Relaxed surfaces of UNi2Si2 (I4/mmm)

Miller indices refer to the conventional cell with roughly a = 4.0 Å, c = 9.5 Å. A slab's termination, or an adsorbate's site, needn't be the most stable one. Unless it was free, the lattice is the bulk crystal's, which may come from another functional.

A (103) slab (20 Ni, 20 Si and 10 U atoms), relaxed in r2SCAN:
50
Lattice="4.0087 0 0 0 15.1996 0 0 0 26.4518" pbc="T T F"
Ni 2.004 1.267 8.146
Si 0 6.607 8.072
Ni 0 8.867 8.146
Si 2.004 14.207 8.072
U 2.004 4.453 8.426
U 0 12.053 8.426
Si 0 2.164 8.51
Si 2.004 9.764 8.51
Ni 2.004 7.42 8.854
Ni 0 15.02 8.854
Ni 0 5.793 10.242
Ni 2.004 13.393 10.242
Si 0 3.523 10.503
Si 2.004 11.123 10.503
U 2.004 1.248 10.756
U 0 8.848 10.756
Si 2.004 6.551 11.024
Si 0 14.15 11.024
Ni 2.004 4.257 11.399
Ni 0 11.856 11.399
Ni 0 2.676 12.652
Ni 2.004 10.276 12.652
Si 0 0.392 12.919
Si 2.004 7.992 12.919
U 0 5.685 13.226
U 2.004 13.284 13.226
Si 2.004 3.377 13.533
Si 0 10.977 13.533
Ni 2.004 1.093 13.8
Ni 0 8.693 13.8
Ni 2.004 7.112 15.053
Ni 0 14.712 15.053
Si 2.004 4.818 15.428
Si 0 12.418 15.428
U 0 2.521 15.696
U 2.004 10.121 15.696
Si 2.004 0.246 15.948
Si 0 7.846 15.948
Ni 0 5.576 16.21
Ni 2.004 13.176 16.21
Ni 2.004 3.949 17.598
Ni 0 11.549 17.598
Si 2.004 1.605 17.942
Si 0 9.205 17.942
U 2.004 6.916 18.025
U 0 14.515 18.025
Ni 0 2.503 18.306
Ni 2.004 10.102 18.306
Si 0 4.762 18.38
Si 2.004 12.362 18.38

A (102) slab (32 Ni, 32 Si and 16 U atoms, net moment 0.3 μB), relaxed in r2SCAN:
80
Lattice="4.0087 0 0 0 24.5504 0 0 0 27.5622" pbc="T T F"
U 2.004 17.288 7.944
Ni 2.004 1.635 8.133
Ni 2.004 14.044 8.164
Si 0 15.004 8.318
Si 0 2.563 8.449
Si 2.004 23.97 8.492
Si 2.004 11.812 8.578
Ni 0 0.348 9.144
Ni 0 12.772 9.145
U 0 9.751 9.345
U 0 21.928 9.269
Ni 0 18.78 9.414
Ni 0 6.571 9.677
Si 2.004 19.764 9.794
Si 2.004 7.514 9.868
Si 0 4.359 10.038
Si 0 16.629 10.083
U 2.004 2.218 10.698
Ni 2.004 5.299 10.709
U 2.004 14.487 10.745
Ni 2.004 17.587 10.756
Ni 2.004 23.674 10.773
Ni 2.004 11.392 10.867
Si 0 24.539 11.435
Si 0 12.301 11.456
Si 2.004 21.493 11.486
Si 2.004 9.226 11.563
Ni 0 22.368 12.249
Ni 0 3.96 12.306
U 0 7.048 12.261
Ni 0 10.133 12.292
Ni 0 16.232 12.325
U 0 19.304 12.255
Si 0 1.782 13.006
Si 2.004 4.839 12.985
Si 2.004 17.104 13.016
Si 0 14.068 13.05
Ni 2.004 2.652 13.73
Ni 2.004 8.807 13.832
U 2.004 11.874 13.803
Ni 2.004 14.929 13.798
Ni 2.004 21.081 13.764
U 2.004 24.136 13.759
Si 2.004 18.906 14.546
Si 0 21.942 14.512
Si 2.004 6.621 14.577
Si 0 9.677 14.556
Ni 0 19.778 15.238
Ni 0 1.327 15.27
U 0 4.411 15.302
Ni 0 7.499 15.256
Ni 0 13.642 15.314
U 0 16.706 15.307
Si 2.004 2.234 15.999
Si 0 11.471 16.127
Si 2.004 14.517 16.076
Si 0 23.708 16.106
Ni 2.004 0.068 16.695
Ni 2.004 12.336 16.789
Ni 2.004 18.423 16.806
U 2.004 21.522 16.817
Ni 2.004 6.161 16.853
U 2.004 9.242 16.864
Si 0 7.1 17.525
Si 0 19.38 17.479
Si 2.004 3.945 17.694
Si 2.004 16.246 17.768
Ni 0 4.888 17.885
Ni 0 17.23 18.148
U 0 1.708 18.217
U 0 14.081 18.293
Ni 0 11.112 18.418
Ni 0 23.238 18.417
Si 2.004 24.198 18.984
Si 0 8.897 19.113
Si 2.004 12.04 19.071
Si 0 21.006 19.245
Ni 2.004 9.824 19.429
Ni 2.004 21.966 19.398
U 2.004 18.722 19.618

A (104) slab (24 Ni, 24 Si and 12 U atoms, net moment 0.3 μB), relaxed in r2SCAN with the first 25 atoms held:
60
Lattice="4.0087 0 0 0 18.5342 0 0 0 27.4827" pbc="T T F"
Ni 2.004 3.496 11.731
Si 2.004 5.799 11.706
U 0 8.13 11.731
Ni 2.004 12.763 11.731
Si 2.004 10.461 11.756
Ni 0 1.762 12.736
Ni 0 11.029 12.736
Si 0 13.332 12.711
U 2.004 15.663 12.736
Si 0 17.994 12.761
Ni 2.004 0.028 13.741
Si 2.004 2.33 13.716
U 0 4.662 13.741
Ni 2.004 9.295 13.741
Si 2.004 6.993 13.767
Ni 0 7.561 14.747
Si 0 9.863 14.721
U 2.004 12.195 14.747
Ni 0 16.828 14.747
Si 0 14.526 14.772
Si 2.004 17.396 15.727
U 0 1.194 15.752
Si 2.004 3.525 15.777
Ni 2.004 5.827 15.752
Ni 2.004 15.094 15.752
Si 2.004 17.27 7.765
U 0 15.14 7.896
Ni 2.004 0.966 8.122
Si 0 1.82 8.581
Ni 0 17.984 8.64
U 2.004 4.089 8.817
Si 0 6.271 8.762
Ni 0 8.496 9.138
Si 2.004 9.336 9.622
Ni 2.004 6.963 9.665
Si 2.004 13.843 9.659
U 0 11.631 9.819
Ni 2.004 16.141 9.806
U 2.004 0.591 10.705
Si 0 2.894 10.741
Ni 0 14.494 10.73
Si 0 16.825 10.687
Ni 0 5.18 10.801
Ni 0 4.147 16.675
U 2.004 8.704 16.737
Si 0 6.428 16.757
Si 0 11.071 16.812
Ni 0 13.405 16.793
Ni 2.004 11.778 17.63
U 0 16.226 17.679
Ni 2.004 2.35 17.816
Si 2.004 14.023 17.797
Si 2.004 18.516 17.861
Ni 0 0.819 18.342
Si 0 3.044 18.711
U 2.004 5.216 18.67
Ni 0 9.814 18.779
Si 0 7.491 18.936
Ni 2.004 8.336 19.407
Si 2.004 10.55 19.441

A (112) slab (20 Ni, 20 Si and 10 U atoms), relaxed in r2SCAN:
50
Lattice="5.6691 0 0 0 10.8877 0 0 0 26.3403" pbc="T T F"
Si 0 2.922 7.674
Si 0 8.366 7.674
U 2.835 4.024 8.323
U 2.835 9.468 8.323
Ni 1.302 1.274 8.516
Ni 4.367 1.274 8.516
Ni 1.302 6.718 8.516
Ni 4.367 6.718 8.516
Si 0 4.911 8.942
Si 0 10.355 8.942
Si 2.835 1.471 10.131
Si 2.835 6.915 10.131
Ni 1.417 5.21 10.749
Ni 4.252 5.21 10.749
Ni 1.417 10.654 10.749
Ni 4.252 10.654 10.749
U 0 2.479 10.777
U 0 7.923 10.777
Si 2.835 3.508 11.351
Si 2.835 8.952 11.351
Si 0 5.438 12.551
Si 0 10.881 12.551
U 2.835 1.016 13.17
Ni 1.43 3.738 13.17
Ni 4.239 3.738 13.17
U 2.835 6.46 13.17
Ni 1.43 9.182 13.17
Ni 4.239 9.182 13.17
Si 0 2.038 13.789
Si 0 7.482 13.789
Si 2.835 3.968 14.989
Si 2.835 9.411 14.989
Ni 1.417 2.266 15.591
Ni 4.252 2.266 15.591
U 0 4.997 15.563
Ni 1.417 7.71 15.591
Ni 4.252 7.71 15.591
U 0 10.441 15.563
Si 2.835 0.561 16.21
Si 2.835 6.004 16.21
Si 0 2.565 17.398
Si 0 8.009 17.398
Ni 1.302 0.758 17.824
Ni 4.367 0.758 17.824
Ni 1.302 6.202 17.824
Ni 4.367 6.202 17.824
U 2.835 3.452 18.017
U 2.835 8.896 18.017
Si 0 4.554 18.666
Si 0 9.998 18.666
